Relaxed point defects in MnFeCdPd5 (P4/mmm)

Each is one defect in a periodic cell, named by the atoms that it adds and removes. Nearby atoms may have rearranged, and its site needn't be the most stable one. Unless it was free, the lattice is the bulk crystal's, which may come from another functional.

One Fe vacancy (Cd8Fe7Mn8Pd40, net moment 4.5 μB), relaxed in r2SCAN:
63
Lattice="-8.142 0 7.3106 0 8.142 7.3106 -16.284 16.284 14.6212" pbc="T T T"
Pd -2.084 2.084 3.655
Fe -4.071 4.071 3.655
Pd -4.09 2.034 5.464
Pd -2.034 4.09 5.464
Mn -8.142 4.071 7.311
Mn -4.071 4.071 7.311
Cd -6.119 6.119 7.281
Mn -4.071 8.142 7.311
Pd -10.176 4.09 9.157
Pd -6.108 4.09 9.157
Pd -8.142 6.117 9.164
Pd -4.09 6.108 9.157
Pd -10.167 8.142 9.164
Pd -6.117 8.142 9.164
Pd -8.142 10.167 9.164
Pd -4.09 10.176 9.157
Fe -8.142 4.075 10.966
Pd -10.171 6.113 10.966
Pd -6.113 6.113 10.966
Fe -12.209 8.142 10.966
Fe -8.142 8.142 10.966
Fe -4.075 8.142 10.966
Pd -10.171 10.171 10.966
Pd -6.113 10.171 10.966
Fe -12.213 12.213 10.966
Fe -8.142 12.209 10.966
Pd -12.194 6.108 12.775
Pd -8.142 6.117 12.768
Pd -10.167 8.142 12.768
Pd -6.117 8.142 12.768
Pd -12.194 10.176 12.775
Pd -8.142 10.167 12.768
Pd -10.176 12.194 12.775
Pd -6.108 12.194 12.775
Cd -14.261 10.165 14.591
Mn -16.284 12.213 14.621
Mn -12.213 12.213 14.621
Cd -10.165 14.261 14.591
Mn -12.213 16.284 14.621
Cd -10.165 10.165 14.651
Cd -14.261 14.261 14.651
Mn -16.284 16.284 14.672
Pd -18.318 12.194 16.468
Pd -14.25 12.194 16.468
Pd -16.284 14.234 16.523
Pd -12.194 14.25 16.468
Pd -18.334 16.284 16.523
Pd -14.234 16.284 16.523
Pd -16.284 18.334 16.523
Pd -12.194 18.318 16.468
Pd -18.368 14.2 18.277
Pd -14.2 14.2 18.277
Pd -14.2 18.368 18.277
Pd -16.284 14.234 20.03
Pd -18.334 16.284 20.03
Pd -14.234 16.284 20.03
Pd -16.284 18.334 20.03
Pd -20.374 14.25 20.086
Pd -14.25 20.374 20.086
Mn -16.284 16.284 21.881
Cd -18.307 18.307 21.902
Cd -22.403 18.307 21.962
Cd -18.307 22.403 21.962
